Relaxed point defects in MgMoN2 (P63/mmc)

Each is one defect in a periodic cell, named by the atoms that it adds and removes. Nearby atoms may have rearranged, and its site needn't be the most stable one. Unless it was free, the lattice is the bulk crystal's, which may come from another functional.

One interstitial N atom (Mg24Mo24N49, charge -1), loosely relaxed in r2SCAN:
97
Lattice="8.7278 5.039 0 0 10.078 0 0 0 10.5266" pbc="T T T"
Mg 1.468 2.527 0.027
Mg 4.374 2.525 0.005
Mg 0 5.048 0.006
Mg 2.92 5.044 0.006
Mg 5.81 5.033 0.007
Mg 1.454 7.546 0.004
Mg 4.354 7.563 0.006
Mg 7.26 7.565 0.028
Mg 2.917 10.072 0.008
Mg 5.808 10.083 0.006
Mg 7.273 12.585 0.005
Mg 8.727 15.1 0.027
N 2.923 3.368 1.331
N 1.457 5.886 1.333
N 4.355 5.879 1.334
N 7.257 5.869 1.314
N 2.912 8.391 1.333
N 5.803 8.406 1.33
N 8.727 8.417 1.313
N 1.467 10.909 1.313
N 4.37 10.918 1.334
N 7.268 10.924 1.333
N 5.813 13.429 1.333
N 8.726 13.42 1.33
Mo 0.001 1.681 2.595
Mo 1.455 4.212 2.606
Mo 4.372 4.202 2.629
Mo 0 6.71 2.629
Mo 2.909 6.717 2.634
Mo 5.808 6.712 2.606
Mo 1.467 9.23 2.605
Mo 4.356 9.241 2.628
Mo 7.273 9.251 2.606
Mo 2.92 11.751 2.605
Mo 5.819 11.756 2.634
Mo 7.261 14.268 2.607
N 7.226 5.851 3.832
N 8.727 8.454 3.832
N 1.501 10.889 3.83
N 2.938 3.376 3.907
N 1.454 5.872 3.929
N 4.369 5.883 3.928
N -0.001 8.364 3.907
N 2.902 8.401 3.929
N 5.788 8.415 3.906
N 4.356 10.921 3.928
N 7.271 10.91 3.929
N 5.823 13.439 3.929
Mg 1.567 2.588 5.154
Mg 7.162 7.622 5.151
Mg 8.726 14.988 5.152
Mg -0.001 5.001 5.285
Mg 2.925 5.052 5.273
Mg 5.852 5.058 5.283
Mg 1.457 7.54 5.275
Mg 4.345 7.566 5.274
Mg 2.874 10.098 5.284
Mg 5.803 10.089 5.275
Mg 4.382 12.604 5.274
Mg 7.269 12.577 5.274
N 0.002 1.68 5.701
N 2.887 1.679 6.633
N 1.446 4.179 6.631
N 4.368 4.201 6.608
N 7.285 4.216 6.632
N -0.001 6.712 6.609
N 2.911 6.718 6.601
N 5.841 6.718 6.632
N 4.36 9.239 6.61
N 7.284 9.216 6.633
N 1.443 9.257 6.633
N 5.818 11.757 6.602
N 0.001 1.678 6.997
Mo 2.911 3.359 7.913
Mo 1.459 5.879 7.906
Mo 4.362 5.881 7.906
Mo 2.906 8.392 7.907
Mo 5.817 8.397 7.915
Mo 4.366 10.921 7.907
Mo 7.266 10.916 7.906
Mo 5.819 13.432 7.906
Mo 8.727 13.433 7.914
Mo 0.001 3.4 8.031
Mo 7.238 5.858 8.03
Mo 1.489 10.899 8.034
N 1.488 4.229 9.234
N 4.368 4.2 9.197
N 0 6.712 9.196
N 2.911 6.716 9.195
N 5.777 6.729 9.234
N 1.464 9.194 9.233
N 4.36 9.239 9.196
N 7.242 9.266 9.234
N 2.953 11.77 9.235
N 5.82 11.756 9.195
N 7.263 14.233 9.233
N 0 1.679 9.322

N in place of one Mg atom (Mg23Mo24N49, charge +1), loosely relaxed in r2SCAN:
96
Lattice="8.7278 5.039 0 0 10.078 0 0 0 10.5266" pbc="T T T"
Mg 0.011 5.066 0.014
N 8.448 5.639 0
Mg 2.815 10.065 0.005
Mg 1.464 2.475 0.058
N 7.514 5.892 1.14
N 0.022 3.369 1.346
N 1.474 5.886 1.348
N 4.395 5.888 1.318
N 2.917 8.405 1.339
N 5.812 8.421 1.329
N 7.288 10.925 1.343
N 5.852 13.446 1.322
N 2.94 3.365 1.352
N 0.034 8.352 1.401
N 4.373 10.925 1.353
N 1.569 10.942 1.451
Mo 0.073 1.705 2.639
Mo 1.48 4.208 2.639
Mo 4.401 4.216 2.618
Mo 0.022 6.716 2.647
Mo 2.931 6.722 2.621
Mo 5.839 6.747 2.591
Mo 1.476 9.241 2.641
Mo 4.378 9.247 2.628
Mo 7.282 9.242 2.631
Mo 5.844 11.767 2.626
Mo 7.334 14.269 2.589
Mo 2.956 11.774 2.673
N 0.02 3.362 3.928
N 2.935 3.381 3.935
N 1.479 5.876 3.925
N 4.401 5.891 3.897
N 7.307 5.893 3.854
N 0.014 8.4 3.926
N 2.932 8.392 3.92
N 5.836 8.393 3.91
N 4.397 10.922 3.931
N 7.284 10.914 3.921
N 5.847 13.452 3.896
N 1.48 10.924 3.959
Mg 5.827 5.033 5.226
Mg 7.274 12.591 5.248
Mg 1.456 2.509 5.293
Mg 0.002 5.029 5.265
Mg 2.912 5.035 5.259
Mg 4.368 7.549 5.252
Mg 7.28 7.545 5.261
Mg 1.457 7.55 5.258
Mg 0.004 10.072 5.258
Mg 2.914 10.071 5.268
Mg 5.821 10.073 5.26
Mg 4.367 12.595 5.259
N 1.423 4.171 6.628
N 4.33 4.185 6.591
N 2.892 6.696 6.596
N 5.8 6.701 6.59
N 1.444 9.223 6.589
N 4.361 9.226 6.597
N 7.265 9.218 6.609
N 2.885 11.737 6.627
N 5.801 11.732 6.591
N 8.719 11.732 6.602
N 7.254 14.254 6.554
N 8.705 6.697 6.666
Mo 5.785 13.408 7.85
Mo 2.882 3.335 7.902
Mo 7.214 5.823 7.878
Mo 1.438 5.859 7.9
Mo 4.34 5.862 7.883
Mo 2.901 8.378 7.871
Mo 5.808 8.388 7.887
Mo 8.698 8.395 7.93
Mo 1.438 10.859 7.928
Mo 4.348 10.898 7.894
Mo 7.259 10.908 7.892
Mo 8.71 13.427 7.877
N 1.477 9.186 9.117
N 7.196 14.206 9.076
N 1.435 4.174 9.201
N 4.344 4.179 9.167
N 2.889 6.705 9.17
N 5.796 6.7 9.169
N 4.351 9.229 9.175
N 7.257 9.25 9.188
N 2.882 11.735 9.198
N 5.807 11.753 9.167
N 8.714 11.757 9.179
N 8.578 6.5 9.381
Mg 2.91 5.038 10.524
Mg 5.854 5.014 10.471
Mg 1.408 7.636 10.523
Mg 4.332 7.562 10.507
Mg 7.2 7.673 10.525
Mg 5.795 10.12 10.524
Mg 4.367 12.593 10.524
Mg 7.331 12.677 10.515
